Relaxed structures: P4/nmm LaOCl(001) on Pnma Sb2Se3(100)

8 cells of LaOCl(001) on 3 of Sb2Se3(100), with [1-10] along [001]; the film is strained by +3.3% and +0.4% in the plane and −1.8% along its normal. The learned potential PET-MAD placed the film on the substrate, for up to three pairs of terminations. DFT then relaxed up to 6 Å on each side of the interface, with the rest of the substrate held and the rest of the film rigid, and the same atoms of each slab alone.

The interface (48 Cl, 48 La, 48 O, 48 Sb and 72 Se atoms), relaxed in r2SCAN+rVV10:
264
Lattice="0 11.6356 0 -11.9745 0 0 0 0 57.6" pbc="T T F"
Se -10.981 2.22 6.625
Se -6.989 2.22 6.625
Se -2.998 2.22 6.625
Se -8.986 5.281 7.443
Se -4.995 5.281 7.443
Se -1.004 5.281 7.443
Sb -8.989 0.526 7.498
Sb -4.997 0.526 7.498
Sb -1.006 0.526 7.498
Se -10.977 10.084 8.622
Se -6.986 10.084 8.622
Se -2.994 10.084 8.622
Sb -10.982 4.043 8.687
Sb -6.991 4.043 8.687
Sb -2.999 4.043 8.687
Sb -8.986 7.879 9.604
Sb -4.995 7.879 9.604
Sb -1.004 7.879 9.604
Se -8.983 1.492 9.876
Se -4.991 1.492 9.876
Se -1 1.492 9.876
Se -10.981 6.416 10.707
Se -6.989 6.416 10.707
Se -2.998 6.416 10.707
Sb -10.982 11.212 10.95
Sb -6.99 11.212 10.95
Sb -2.999 11.212 10.95
Se -8.981 9.385 11.775
Se -4.989 9.385 11.775
Se -0.998 9.385 11.775
Se -10.977 3.567 12.73
Se -6.985 3.567 12.73
Se -2.994 3.567 12.73
Sb -8.981 5.378 13.509
Sb -4.989 5.378 13.509
Sb -0.998 5.378 13.509
Se -8.981 0.633 13.721
Se -4.989 0.633 13.721
Se -0.998 0.633 13.721
Se -10.977 7.304 14.611
Se -6.985 7.304 14.611
Se -2.994 7.304 14.611
Sb -10.977 1.996 14.891
Sb -6.985 1.996 14.891
Sb -2.994 1.996 14.891
Sb -8.981 9.64 15.61
Sb -4.989 9.64 15.61
Sb -0.998 9.64 15.61
Se -8.981 4.331 15.891
Se -4.989 4.331 15.891
Se -0.998 4.331 15.891
Se -10.977 11.002 16.78
Se -6.985 11.002 16.78
Se -2.994 11.002 16.78
Sb -10.977 6.258 16.992
Sb -6.985 6.258 16.992
Sb -2.994 6.258 16.992
Se -8.981 8.068 17.772
Se -4.989 8.068 17.772
Se -0.998 8.068 17.772
Se -10.977 2.251 18.726
Se -6.985 2.251 18.726
Se -2.994 2.251 18.726
Sb -8.981 0.44 19.506
Sb -4.989 0.44 19.506
Sb -0.998 0.44 19.506
Se -8.981 5.184 19.718
Se -4.989 5.184 19.718
Se -0.998 5.184 19.718
Se -10.977 10.149 20.607
Se -6.985 10.149 20.607
Se -2.994 10.149 20.607
Sb -10.977 3.822 20.888
Sb -6.985 3.822 20.888
Sb -2.994 3.822 20.888
Sb -8.981 7.814 21.607
Sb -4.989 7.814 21.607
Sb -0.998 7.814 21.607
Se -8.981 1.487 21.887
Se -4.989 1.487 21.887
Se -0.998 1.487 21.887
Se -10.977 6.451 22.777
Se -6.985 6.451 22.777
Se -2.994 6.451 22.777
Sb -10.977 11.196 22.989
Sb -6.985 11.196 22.989
Sb -2.994 11.196 22.989
Se -8.981 9.385 23.768
Se -4.989 9.385 23.768
Se -0.998 9.385 23.768
Se -10.97 3.524 24.661
Se -6.96 3.526 24.666
Se -2.981 3.542 24.709
Sb -8.963 5.343 25.462
Sb -4.976 5.396 25.48
Sb -0.976 5.39 25.478
Se -8.965 0.63 25.724
Se -4.956 0.601 25.768
Se -1.006 0.605 25.762
Se -10.94 7.283 26.55
Se -6.995 7.28 26.547
Se -2.977 7.254 26.52
Sb -10.952 2.053 26.852
Sb -6.985 2.054 26.855
Sb -2.978 2.053 26.88
Sb -8.966 9.855 27.667
Sb -4.979 9.861 27.664
Sb -0.981 9.856 27.665
Se -8.97 4.252 27.819
Se -5.017 4.289 27.83
Se -0.937 4.283 27.828
Sb -10.952 6.329 28.933
Sb -6.981 6.321 28.93
Sb -2.978 6.265 28.904
Se -10.977 11.081 28.937
Se -6.955 11.074 28.943
Se -2.981 11.015 28.975
Se -4.945 7.962 29.709
Se -1.016 7.982 29.709
Se -8.966 8.142 29.725
Cl -8.885 0.701 32.291
Cl -2.883 0.708 32.33
Cl -11.894 3.591 32.253
Cl -5.864 3.586 32.253
Cl -8.868 6.253 32.346
Cl -2.903 6.374 32.346
Cl -11.781 9.487 32.427
Cl -5.977 9.511 32.434
La -11.864 0.669 33.684
La -5.895 0.671 33.687
La -8.879 3.546 33.696
La -2.892 3.555 33.693
La -11.87 6.455 33.688
La -5.887 6.454 33.685
La -8.88 9.414 33.664
La -2.891 9.407 33.675
O -10.366 7.919 34.841
O -7.391 7.92 34.839
O -4.384 7.932 34.835
O -1.401 7.931 34.836
O -10.384 2.114 34.866
O -7.376 2.114 34.867
O -4.393 2.117 34.868
O -1.389 2.117 34.868
O -10.389 5.012 34.874
O -7.368 5.011 34.876
O -4.395 5.02 34.871
O -1.39 5.021 34.869
O -4.378 10.845 34.865
O -1.403 10.843 34.863
O -10.36 10.853 34.883
O -7.4 10.855 34.886
La -2.891 0.659 36.04
La -8.878 6.477 36.027
La -2.893 6.482 36.026
La -11.867 9.383 36.011
La -5.891 9.384 36.01
La -8.88 0.657 36.057
La -11.874 3.565 36.052
La -5.883 3.566 36.053
Cl -11.873 0.658 37.355
Cl -5.885 0.658 37.355
Cl -8.879 3.567 37.355
Cl -2.892 3.567 37.355
Cl -11.873 6.476 37.355
Cl -5.885 6.476 37.355
Cl -8.879 9.385 37.355
Cl -2.892 9.385 37.355
Cl -8.879 0.66 39.136
Cl -2.892 0.66 39.136
Cl -11.873 3.569 39.136
Cl -5.885 3.569 39.136
Cl -8.879 6.478 39.136
Cl -2.892 6.478 39.136
Cl -11.873 9.387 39.136
Cl -5.885 9.387 39.136
La -11.876 0.66 40.451
La -5.888 0.66 40.451
La -8.882 3.569 40.451
La -2.895 3.569 40.451
La -11.876 6.478 40.451
La -5.888 6.478 40.451
La -8.882 9.387 40.451
La -2.895 9.387 40.451
O -10.38 2.115 41.626
O -7.386 2.115 41.629
O -4.393 2.115 41.626
O -1.398 2.115 41.629
O -10.379 5.023 41.629
O -7.387 5.024 41.626
O -4.392 5.023 41.629
O -1.399 5.024 41.626
O -10.38 7.933 41.626
O -7.386 7.932 41.629
O -4.393 7.933 41.626
O -1.398 7.932 41.629
O -10.379 10.841 41.629
O -7.387 10.842 41.626
O -4.392 10.841 41.629
O -1.399 10.842 41.626
La -8.881 0.662 42.803
La -2.893 0.662 42.803
La -11.874 3.571 42.803
La -5.887 3.571 42.803
La -8.881 6.48 42.803
La -2.893 6.48 42.803
La -11.874 9.389 42.803
La -5.887 9.389 42.803
Cl -11.873 0.658 44.119
Cl -5.885 0.658 44.119
Cl -8.879 3.567 44.119
Cl -2.892 3.567 44.119
Cl -11.873 6.476 44.119
Cl -5.885 6.476 44.119
Cl -8.879 9.385 44.119
Cl -2.892 9.385 44.119
Cl -8.879 0.66 45.9
Cl -2.892 0.66 45.9
Cl -11.873 3.569 45.9
Cl -5.885 3.569 45.9
Cl -8.879 6.478 45.9
Cl -2.892 6.478 45.9
Cl -11.873 9.387 45.9
Cl -5.885 9.387 45.9
La -11.875 0.663 47.238
La -5.888 0.663 47.238
La -8.882 3.572 47.238
La -2.894 3.572 47.238
La -11.875 6.481 47.238
La -5.888 6.481 47.238
La -8.882 9.39 47.238
La -2.894 9.39 47.238
O -10.377 2.116 48.407
O -7.381 2.116 48.407
O -4.39 2.116 48.407
O -1.394 2.116 48.407
O -10.375 5.025 48.407
O -7.384 5.025 48.407
O -4.388 5.025 48.407
O -1.396 5.025 48.407
O -10.377 7.934 48.407
O -7.381 7.934 48.407
O -4.39 7.934 48.407
O -1.394 7.934 48.407
O -10.375 10.842 48.407
O -7.384 10.843 48.407
O -4.388 10.842 48.407
O -1.396 10.843 48.407
La -8.879 0.663 49.583
La -2.892 0.663 49.583
La -11.873 3.572 49.583
La -5.886 3.572 49.583
La -8.879 6.481 49.583
La -2.892 6.481 49.583
La -11.873 9.39 49.583
La -5.886 9.39 49.583
Cl -11.874 0.66 50.976
Cl -5.887 0.66 50.976
Cl -8.88 3.568 50.976
Cl -2.893 3.568 50.976
Cl -11.874 6.477 50.976
Cl -5.887 6.477 50.976
Cl -8.88 9.386 50.976
Cl -2.893 9.386 50.976

The strained slab of P4/nmm LaOCl(001) alone (48 Cl, 48 La and 48 O atoms), relaxed in r2SCAN+rVV10:
144
Lattice="0 11.6356 0 -11.9745 0 0 0 0 32" pbc="T T F"
Cl -8.88 0.645 6.678
Cl -2.896 0.643 6.677
Cl -11.873 3.552 6.677
Cl -5.886 3.552 6.678
Cl -8.879 6.462 6.678
Cl -2.892 6.46 6.678
Cl -11.873 9.371 6.678
Cl -5.885 9.37 6.678
La -11.871 0.646 8.055
La -5.884 0.647 8.056
La -8.878 3.554 8.055
La -2.892 3.556 8.055
La -11.872 6.464 8.055
La -5.885 6.464 8.056
La -8.878 9.373 8.055
La -2.893 9.374 8.055
O -10.376 2.099 9.232
O -7.382 2.1 9.232
O -4.389 2.1 9.232
O -1.395 2.099 9.232
O -10.376 5.008 9.232
O -7.382 5.008 9.232
O -4.388 5.008 9.232
O -1.395 5.008 9.232
O -10.376 7.917 9.232
O -7.382 7.917 9.232
O -4.389 7.918 9.232
O -1.395 7.917 9.232
O -10.375 10.826 9.232
O -7.382 10.826 9.232
O -4.388 10.826 9.233
O -1.395 10.826 9.232
La -8.879 0.645 10.409
La -2.891 0.646 10.409
La -11.873 3.555 10.408
La -5.886 3.555 10.409
La -8.88 6.463 10.409
La -2.892 6.464 10.409
La -11.873 9.372 10.408
La -5.886 9.373 10.409
Cl -11.872 0.644 11.73
Cl -5.885 0.644 11.73
Cl -8.879 3.553 11.73
Cl -2.891 3.553 11.73
Cl -11.872 6.462 11.73
Cl -5.885 6.462 11.73
Cl -8.879 9.371 11.73
Cl -2.891 9.371 11.73
Cl -8.879 0.646 13.51
Cl -2.892 0.646 13.51
Cl -11.872 3.555 13.51
Cl -5.885 3.555 13.51
Cl -8.879 6.464 13.51
Cl -2.892 6.464 13.51
Cl -11.872 9.373 13.51
Cl -5.885 9.373 13.51
La -11.875 0.647 14.825
La -5.888 0.647 14.825
La -8.882 3.556 14.825
La -2.894 3.556 14.825
La -11.875 6.465 14.825
La -5.888 6.465 14.825
La -8.882 9.373 14.825
La -2.894 9.373 14.825
O -10.38 2.101 16
O -7.385 2.101 16.003
O -4.393 2.101 16
O -1.398 2.101 16.003
O -10.379 5.01 16.003
O -7.386 5.01 16
O -4.392 5.01 16.003
O -1.399 5.01 16
O -10.38 7.919 16
O -7.385 7.918 16.003
O -4.393 7.919 16
O -1.398 7.918 16.003
O -10.379 10.827 16.003
O -7.386 10.828 16
O -4.392 10.827 16.003
O -1.399 10.828 16
La -8.88 0.648 17.177
La -2.893 0.648 17.177
La -11.874 3.557 17.177
La -5.887 3.557 17.177
La -8.88 6.466 17.177
La -2.893 6.466 17.177
La -11.874 9.375 17.177
La -5.887 9.375 17.177
Cl -11.872 0.644 18.493
Cl -5.885 0.644 18.493
Cl -8.879 3.553 18.493
Cl -2.891 3.553 18.493
Cl -11.872 6.462 18.493
Cl -5.885 6.462 18.493
Cl -8.879 9.371 18.493
Cl -2.891 9.371 18.493
Cl -8.879 0.646 20.274
Cl -2.892 0.646 20.274
Cl -11.872 3.555 20.274
Cl -5.885 3.555 20.274
Cl -8.879 6.464 20.274
Cl -2.892 6.464 20.274
Cl -11.872 9.373 20.274
Cl -5.885 9.373 20.274
La -11.875 0.649 21.612
La -5.888 0.649 21.612
La -8.881 3.558 21.612
La -2.894 3.558 21.612
La -11.875 6.467 21.612
La -5.888 6.467 21.612
La -8.881 9.376 21.612
La -2.894 9.376 21.612
O -10.377 2.103 22.781
O -7.381 2.102 22.781
O -4.39 2.103 22.781
O -1.394 2.102 22.781
O -10.374 5.011 22.781
O -7.383 5.012 22.781
O -4.387 5.011 22.781
O -1.396 5.012 22.781
O -10.377 7.92 22.781
O -7.381 7.92 22.781
O -4.39 7.92 22.781
O -1.394 7.92 22.781
O -10.374 10.829 22.781
O -7.383 10.829 22.781
O -4.387 10.829 22.781
O -1.396 10.829 22.781
La -8.879 0.65 23.957
La -2.892 0.65 23.957
La -11.873 3.559 23.957
La -5.885 3.559 23.957
La -8.879 6.468 23.957
La -2.892 6.468 23.957
La -11.873 9.376 23.957
La -5.885 9.376 23.957
Cl -11.874 0.646 25.35
Cl -5.886 0.646 25.35
Cl -8.88 3.555 25.35
Cl -2.893 3.555 25.35
Cl -11.874 6.464 25.35
Cl -5.886 6.464 25.35
Cl -8.88 9.373 25.35
Cl -2.893 9.373 25.35
